Relaxed structures from a DFT study of these cases:
- the reaction C6H4N3* + H2 → benzotriazole + H* at a full inhibitor layer of benzotriazole (bound by benzotriazole + NH2* → C6H4N3* + NH3; 3.4 per nm²) on amorphous Si3N4 with 4.3 NH2 and 4.3 NH per nm²
- H2 adsorbed on a full inhibitor layer of benzotriazole (bound by benzotriazole + NH2* → C6H4N3* + NH3; 3.4 per nm²) on amorphous Si3N4 with 4.3 NH2 and 4.3 NH per nm²

They can include metastable forms and reference structures, such as a clean host or a free molecule. Learned potentials proposed many of the starting structures, and made any amorphous part.

A slab (C24H36N54Si31), relaxed in r2SCAN+rVV10 with the first 39 atoms held:
145
Lattice="10.7284 0 0 0.5929 10.8538 0 0 0 30" pbc="T T F"
H 2.188 4.547 6
H 5.754 2.33 6.18
H 10.494 4.261 6.169
H 3.997 7.335 6.398
H 6.981 8.052 6.417
H 3.483 2.948 6.589
H 6.258 10.457 6.727
H 5.228 4.859 6.786
Si 1.007 4.577 6.898
H 1.956 8.568 7.009
H 10.335 1.802 7.178
N 3.734 6.919 7.282
Si 5.192 1.868 7.478
N 3.711 2.662 7.536
N 8.811 6.255 7.483
H 2.967 10.382 7.474
N 5.474 0.144 7.553
H 8.732 0.884 7.606
H 11.187 8.916 7.608
N 0.959 6.191 7.706
Si 7.428 7.49 7.714
N 8.138 0.096 7.828
Si 4.791 5.75 7.882
Si 2.231 7.385 7.867
N 10.335 8.554 8.019
N 1.193 3.546 8.275
Si 10.277 6.88 8.401
N 3.258 10.443 8.433
Si 10.619 2.415 8.501
N 6.178 6.616 8.522
Si 6.697 0.455 8.707
N 6.376 2.136 8.839
Si 2.889 3.427 8.774
Si 9.291 9.658 8.783
Si 8.696 4.95 8.914
N 7.897 8.588 8.904
N 9.094 3.269 8.985
N 3.942 4.813 9.137
N 2.371 7.853 9.543
Si 2.269 0.802 9.612
N 0.548 1.144 9.557
Si 3.479 9.261 9.635
Si 7.489 3.034 9.843
N 9.801 5.957 9.784
N 7.269 4.742 9.884
N 3.077 2.277 10.012
N 4.976 8.637 10.011
Si 6.63 8.927 10.029
Si 6.418 6.2 10.215
N 7.107 10.534 10.338
N 9.651 10.532 10.3
Si 3.937 5.09 10.831
N 3.429 10.569 10.801
Si 10.533 0.262 10.887
Si 1.964 7.078 11.104
N 7.027 7.6 11.09
N 5.008 6.295 11.234
N 2.304 5.343 11.266
Si 10.026 5.751 11.448
N 7.748 2.47 11.476
Si 8.438 10.324 11.492
Si 3.661 2.466 11.637
Si 4.699 7.947 11.631
N 0.976 9.675 11.585
N 4.646 3.812 11.677
N 11.106 7.055 11.741
N 10.516 4.118 11.832
N 3.035 8.01 12.131
N 4.75 1.266 12.193
Si 4.379 10.706 12.248
N 10.488 1.359 12.257
Si 9.421 2.771 12.333
Si 1.435 4.246 12.303
N 8.971 8.85 12.325
Si 10.65 8.577 12.421
Si 6.459 1.697 12.507
N 8.683 5.995 12.47
Si 7.962 7.5 12.477
N 2.209 2.724 12.596
H 4.83 4.094 12.647
N 5.269 9.283 12.596
Si 2.137 9.37 12.845
N 7.402 0.35 12.877
Si 1.275 1.387 13.184
H 8.569 5.363 13.258
N 2.938 10.848 13.299
H 5.722 9.24 13.508
N 0.854 8.832 13.85
H 7.965 10.7 13.754
N 9.035 3.223 13.912
N 1.428 5.13 13.895
N 6.196 2.42 14.172
N 7.243 7.532 14.15
H 9.671 3.871 14.371
N 2.557 5.646 14.359
N 5.183 3.222 14.479
H 8.595 2.584 14.562
N 0.332 5.358 14.612
H 0.888 8.295 14.7
N 6.964 8.666 14.807
N 0.799 1.708 14.885
N 7.193 6.416 14.875
N 6.813 1.839 15.207
N 10.689 0.864 15.48
C 2.176 6.279 15.487
N 1.271 2.71 15.625
C 0.776 6.089 15.652
C 5.122 3.175 15.825
C 6.846 6.843 16.104
C 6.692 8.257 16.059
C 6.159 2.318 16.28
H 3.984 7.201 16.272
H 3.403 4.365 16.378
C 2.918 7.054 16.396
C 10.594 1.351 16.729
C 4.221 3.759 16.73
C 10.811 6.664 16.731
C 0.675 2.517 16.817
H 9.744 6.521 16.854
C 6.316 8.99 17.198
H 6.187 10.065 17.158
H 6.79 5.052 17.337
C 6.66 6.126 17.298
C 2.222 7.617 17.44
C 6.359 2.071 17.65
C 0.825 7.424 17.605
C 9.866 0.882 17.836
H 9.857 10.837 17.763
H 7.173 1.444 17.99
C 0.741 3.266 18.006
C 4.416 3.49 18.063
H 1.327 4.175 18.066
H 2.751 8.235 18.156
C 6.297 6.859 18.402
H 11.062 7.899 18.447
C 6.122 8.268 18.351
C 5.479 2.668 18.52
H 3.738 3.914 18.794
C 9.959 1.616 18.994
C 10.741 2.799 19.074
H 6.131 6.349 19.344
H 5.829 8.786 19.258
H 5.589 2.505 19.585
H 9.415 1.296 19.875
H 10.758 3.345 20.01

A slab (C24H38N54Si31), relaxed in r2SCAN+rVV10 with the first 39 atoms held:
147
Lattice="10.7284 0 0 0.5929 10.8538 0 0 0 30" pbc="T T F"
H 2.188 4.547 6
H 5.754 2.33 6.18
H 10.494 4.261 6.169
H 3.997 7.335 6.398
H 6.981 8.052 6.417
H 3.483 2.948 6.589
H 6.258 10.457 6.727
H 5.228 4.859 6.786
Si 1.007 4.577 6.898
H 1.956 8.568 7.009
H 10.335 1.802 7.178
N 3.734 6.919 7.282
Si 5.192 1.868 7.478
N 3.711 2.662 7.536
N 8.811 6.255 7.483
H 2.967 10.382 7.474
N 5.474 0.144 7.553
H 8.732 0.884 7.606
H 11.187 8.916 7.608
N 0.959 6.191 7.706
Si 7.428 7.49 7.714
N 8.138 0.096 7.828
Si 4.791 5.75 7.882
Si 2.231 7.385 7.867
N 10.335 8.554 8.019
N 1.193 3.546 8.275
Si 10.277 6.88 8.401
N 3.258 10.443 8.433
Si 10.619 2.415 8.501
N 6.178 6.616 8.522
Si 6.697 0.455 8.707
N 6.376 2.136 8.839
Si 2.889 3.427 8.774
Si 9.291 9.658 8.783
Si 8.696 4.95 8.914
N 7.897 8.588 8.904
N 9.094 3.269 8.985
N 3.942 4.813 9.137
N 2.371 7.853 9.543
Si 2.269 0.802 9.613
N 0.548 1.144 9.558
Si 3.479 9.261 9.634
Si 7.489 3.034 9.843
N 9.801 5.957 9.784
N 7.269 4.742 9.884
N 3.077 2.277 10.012
N 4.976 8.637 10.012
Si 6.63 8.926 10.029
Si 6.418 6.2 10.215
N 7.106 10.534 10.337
N 9.649 10.534 10.301
Si 3.936 5.09 10.831
N 3.429 10.569 10.801
Si 10.533 0.263 10.888
Si 1.963 7.078 11.103
N 7.028 7.599 11.089
N 5.007 6.296 11.234
N 2.303 5.343 11.265
Si 10.026 5.752 11.448
N 7.749 2.47 11.477
Si 8.436 10.326 11.492
Si 3.661 2.466 11.637
Si 4.696 7.947 11.632
N 0.976 9.674 11.581
N 4.645 3.813 11.677
N 11.105 7.055 11.741
N 10.515 4.118 11.834
N 3.034 8.01 12.131
N 4.75 1.266 12.194
Si 4.38 10.706 12.247
N 10.489 1.358 12.26
Si 9.421 2.771 12.335
Si 1.435 4.247 12.303
N 8.969 8.85 12.325
Si 10.648 8.578 12.42
Si 6.459 1.698 12.507
N 8.682 5.994 12.469
Si 7.961 7.499 12.476
N 2.21 2.725 12.597
H 4.829 4.095 12.647
N 5.27 9.282 12.596
Si 2.135 9.371 12.842
N 7.401 0.351 12.878
Si 1.277 1.388 13.186
H 8.569 5.364 13.259
N 2.939 10.848 13.299
H 5.711 9.234 13.514
N 0.851 8.839 13.847
H 7.954 10.696 13.752
N 9.036 3.221 13.916
N 1.429 5.134 13.892
N 7.24 7.527 14.148
N 6.194 2.423 14.171
H 9.669 3.871 14.375
N 2.559 5.65 14.351
N 5.185 3.23 14.477
H 8.593 2.583 14.565
N 0.333 5.373 14.607
H 0.879 8.319 14.708
N 6.965 8.657 14.813
N 0.808 1.709 14.889
N 7.186 6.406 14.865
N 6.798 1.829 15.206
N 10.718 0.852 15.494
C 2.182 6.296 15.473
N 1.249 2.735 15.616
C 0.781 6.112 15.64
C 5.111 3.171 15.821
H 3.116 0.282 16.097
C 6.841 6.825 16.096
C 6.692 8.24 16.063
H 3.994 7.224 16.242
C 6.137 2.301 16.277
H 3.396 4.37 16.369
C 2.927 7.081 16.369
H 3.309 0.673 16.702
C 10.603 1.357 16.735
C 4.204 3.752 16.723
C 10.819 6.706 16.711
C 0.654 2.545 16.809
H 9.751 6.568 16.837
C 6.32 8.966 17.208
H 6.194 10.041 17.175
H 6.779 5.025 17.316
C 6.651 6.1 17.286
C 2.234 7.663 17.405
C 6.316 2.032 17.646
C 0.836 7.476 17.574
C 9.878 0.889 17.843
H 9.888 10.831 17.781
H 7.12 1.392 17.987
C 0.696 3.312 17.986
H 1.26 4.236 18.036
C 4.378 3.46 18.054
H 2.764 8.29 18.112
C 6.288 6.824 18.395
H 11.077 7.966 18.409
C 6.119 8.235 18.354
C 5.428 2.623 18.512
H 3.693 3.878 18.782
C 9.944 1.645 18.989
C 10.699 2.846 19.057
H 6.118 6.308 19.332
H 5.828 8.746 19.264
H 5.52 2.441 19.577
H 9.399 1.327 19.871
H 10.697 3.406 19.984

A slab (C24H38N54Si31), relaxed in r2SCAN+rVV10 with the first 39 atoms held:
147
Lattice="10.7284 0 0 0.5929 10.8538 0 0 0 30" pbc="T T F"
H 2.188 4.547 6
H 5.754 2.33 6.18
H 10.494 4.261 6.169
H 3.997 7.335 6.398
H 6.981 8.052 6.417
H 3.483 2.948 6.589
H 6.258 10.457 6.727
H 5.228 4.859 6.786
Si 1.007 4.577 6.898
H 1.956 8.568 7.009
H 10.335 1.802 7.178
N 3.734 6.919 7.282
Si 5.192 1.868 7.478
N 3.711 2.662 7.536
N 8.811 6.255 7.483
H 2.967 10.382 7.474
N 5.474 0.144 7.553
H 8.732 0.884 7.606
H 11.187 8.916 7.608
N 0.959 6.191 7.706
Si 7.428 7.49 7.714
N 8.138 0.096 7.828
Si 4.791 5.75 7.882
Si 2.231 7.385 7.867
N 10.335 8.554 8.019
N 1.193 3.546 8.275
Si 10.277 6.88 8.401
N 3.258 10.443 8.433
Si 10.619 2.415 8.501
N 6.178 6.616 8.522
Si 6.697 0.455 8.707
N 6.376 2.136 8.839
Si 2.889 3.427 8.774
Si 9.291 9.658 8.783
Si 8.696 4.95 8.914
N 7.897 8.588 8.904
N 9.094 3.269 8.985
N 3.942 4.813 9.137
N 2.371 7.853 9.543
Si 2.27 0.801 9.611
N 0.549 1.144 9.555
Si 3.481 9.261 9.634
Si 7.487 3.034 9.841
N 9.801 5.96 9.787
N 7.27 4.743 9.885
N 3.078 2.276 10.011
N 4.977 8.633 10.009
Si 6.63 8.926 10.03
Si 6.418 6.2 10.215
N 7.106 10.535 10.337
N 9.649 10.536 10.297
Si 3.937 5.088 10.832
N 3.434 10.569 10.798
Si 10.531 0.267 10.883
Si 1.967 7.076 11.106
N 7.026 7.599 11.094
N 5.008 6.294 11.235
N 2.305 5.34 11.273
N 7.745 2.471 11.473
Si 10.032 5.754 11.451
Si 8.437 10.329 11.49
Si 3.663 2.461 11.635
Si 4.701 7.946 11.631
N 0.977 9.679 11.577
N 4.644 3.81 11.678
N 10.522 4.122 11.835
N 11.111 7.055 11.753
N 3.036 8.012 12.129
N 4.753 1.266 12.196
N 10.483 1.366 12.25
Si 4.383 10.705 12.246
Si 9.416 2.777 12.327
Si 1.441 4.236 12.306
N 8.974 8.852 12.315
Si 10.651 8.585 12.417
Si 6.46 1.698 12.509
N 8.692 6 12.48
Si 7.967 7.502 12.478
N 2.211 2.712 12.595
H 4.84 4.09 12.647
N 5.27 9.282 12.594
Si 2.139 9.374 12.837
N 7.402 0.351 12.874
Si 1.267 1.381 13.175
H 8.56 5.354 13.255
N 2.941 10.847 13.289
H 5.74 9.247 13.498
N 0.85 8.854 13.849
H 7.981 10.709 13.756
N 9.007 3.251 13.895
N 1.468 5.072 13.928
N 6.206 2.425 14.172
N 7.266 7.559 14.159
N 2.578 5.681 14.326
H 9.678 3.86 14.36
H 8.615 2.576 14.54
N 5.257 3.301 14.478
N 0.383 5.274 14.675
H 0.887 8.302 14.689
N 6.979 8.707 14.789
N 0.774 1.596 14.886
N 7.268 6.467 14.92
N 6.803 1.828 15.208
N 10.425 0.937 15.321
C 2.196 6.355 15.428
C 0.815 6.095 15.652
N 1.673 1.949 15.811
C 5.221 3.291 15.826
C 6.95 6.926 16.144
H 3.963 7.448 16.078
C 6.757 8.333 16.061
C 2.911 7.246 16.248
C 6.207 2.377 16.281
H 3.608 4.623 16.394
C 10.62 0.864 16.646
C 4.39 3.964 16.735
C 10.841 6.728 16.692
H 9.786 6.537 16.856
C 1.13 1.495 16.955
H 6.238 10.163 17.118
C 6.4 9.094 17.189
C 2.204 7.868 17.251
H 6.989 5.177 17.435
C 6.827 6.246 17.368
H 9.493 10.625 17.392
C 0.824 7.613 17.468
C 9.83 0.268 17.644
C 6.428 2.155 17.652
H 2.705 8.588 17.889
H 7.205 1.482 17.994
C 4.607 3.726 18.071
C 1.608 1.534 18.278
H 11.05 8.146 18.265
C 6.268 8.406 18.371
H 2.559 1.996 18.512
C 5.62 2.844 18.527
C 6.486 7.004 18.461
H 1.44 4.296 18.642
H 1.473 5.037 18.584
H 3.988 4.231 18.803
C 10.312 0.323 18.93
C 0.822 0.946 19.24
H 5.991 8.944 19.27
H 6.371 6.522 19.425
H 5.752 2.708 19.594
H 10.337 10.725 19.735
H 1.155 0.949 20.272

A slab (C24H36N54Si31), relaxed in r2SCAN+rVV10 with the first 39 atoms held:
145
Lattice="10.7284 0 0 0.5929 10.8538 0 0 0 30" pbc="T T F"
H 2.188 4.547 6
H 5.754 2.33 6.18
H 10.494 4.261 6.169
H 3.997 7.335 6.398
H 6.981 8.052 6.417
H 3.483 2.948 6.589
H 6.258 10.457 6.727
H 5.228 4.859 6.786
Si 1.007 4.577 6.898
H 1.956 8.568 7.009
H 10.335 1.802 7.178
N 3.734 6.919 7.282
Si 5.192 1.868 7.478
N 3.711 2.662 7.536
N 8.811 6.255 7.483
H 2.967 10.382 7.474
N 5.474 0.144 7.553
H 8.732 0.884 7.606
H 11.187 8.916 7.608
N 0.959 6.191 7.706
Si 7.428 7.49 7.714
N 8.138 0.096 7.828
Si 4.791 5.75 7.882
Si 2.231 7.385 7.867
N 10.335 8.554 8.019
N 1.193 3.546 8.275
Si 10.277 6.88 8.401
N 3.258 10.443 8.433
Si 10.619 2.415 8.501
N 6.178 6.616 8.522
Si 6.697 0.455 8.707
N 6.376 2.136 8.839
Si 2.889 3.427 8.774
Si 9.291 9.658 8.783
Si 8.696 4.95 8.914
N 7.897 8.588 8.904
N 9.094 3.269 8.985
N 3.942 4.813 9.137
N 2.371 7.853 9.543
Si 2.269 0.802 9.612
N 0.549 1.144 9.557
Si 3.479 9.261 9.635
Si 7.488 3.033 9.843
N 9.8 5.958 9.785
N 7.27 4.742 9.885
N 3.078 2.276 10.012
N 4.976 8.636 10.01
Si 6.629 8.927 10.029
Si 6.418 6.199 10.215
N 7.107 10.534 10.337
N 9.652 10.534 10.299
Si 3.937 5.09 10.831
N 3.429 10.569 10.801
Si 10.534 0.263 10.887
Si 1.965 7.077 11.104
N 7.025 7.6 11.091
N 5.007 6.295 11.234
N 2.304 5.342 11.266
Si 10.026 5.752 11.448
N 7.748 2.469 11.476
Si 8.439 10.326 11.491
Si 3.662 2.465 11.636
Si 4.7 7.947 11.631
N 0.977 9.675 11.584
N 4.646 3.812 11.677
N 11.106 7.053 11.742
N 10.515 4.118 11.832
N 3.036 8.01 12.13
N 4.75 1.266 12.194
Si 4.379 10.706 12.249
N 10.488 1.358 12.258
Si 9.421 2.771 12.333
Si 1.435 4.245 12.302
N 8.973 8.85 12.319
Si 10.651 8.577 12.419
Si 6.459 1.695 12.508
N 8.683 5.996 12.472
Si 7.964 7.501 12.476
N 2.21 2.723 12.595
H 4.831 4.093 12.646
N 5.268 9.283 12.597
Si 2.137 9.37 12.845
N 7.403 0.349 12.876
Si 1.276 1.388 13.184
H 8.568 5.362 13.259
N 2.937 10.848 13.299
H 5.732 9.246 13.504
N 0.853 8.832 13.848
H 7.959 10.694 13.751
N 9.034 3.225 13.912
N 1.43 5.124 13.896
N 7.249 7.549 14.15
N 6.201 2.417 14.173
N 2.556 5.654 14.35
H 9.674 3.87 14.37
N 5.196 3.229 14.48
H 8.602 2.58 14.561
N 0.336 5.345 14.621
H 0.886 8.297 14.7
N 6.992 8.693 14.798
N 0.802 1.709 14.885
N 7.188 6.441 14.886
N 6.821 1.841 15.208
N 10.697 0.858 15.475
C 2.177 6.29 15.477
N 1.289 2.696 15.637
C 0.781 6.085 15.654
C 5.145 3.195 15.827
C 6.857 6.885 16.113
C 6.725 8.301 16.056
H 3.98 7.245 16.231
C 6.18 2.335 16.282
H 3.442 4.407 16.382
C 2.917 7.085 16.369
C 10.62 1.322 16.734
C 4.258 3.796 16.734
C 10.818 6.664 16.733
C 0.707 2.484 16.833
H 9.753 6.51 16.867
H 6.259 10.127 17.142
C 6.371 9.05 17.191
C 6.669 6.183 17.316
H 6.777 5.107 17.362
C 2.223 7.653 17.412
C 0.829 7.446 17.591
C 6.392 2.103 17.652
C 9.91 0.83 17.843
H 9.897 10.79 17.76
H 7.206 1.476 17.992
C 0.793 3.208 18.035
C 4.466 3.543 18.067
H 1.379 4.117 18.103
H 2.749 8.289 18.115
C 6.33 6.931 18.416
H 11.067 7.929 18.427
C 6.178 8.343 18.354
C 5.527 2.72 18.524
H 3.804 3.988 18.802
C 10.027 1.538 19.015
C 10.813 2.718 19.106
H 5.901 8.873 19.258
H 6.166 6.435 19.365
H 5.649 2.571 19.59
H 9.499 1.199 19.899
H 10.848 3.243 20.054
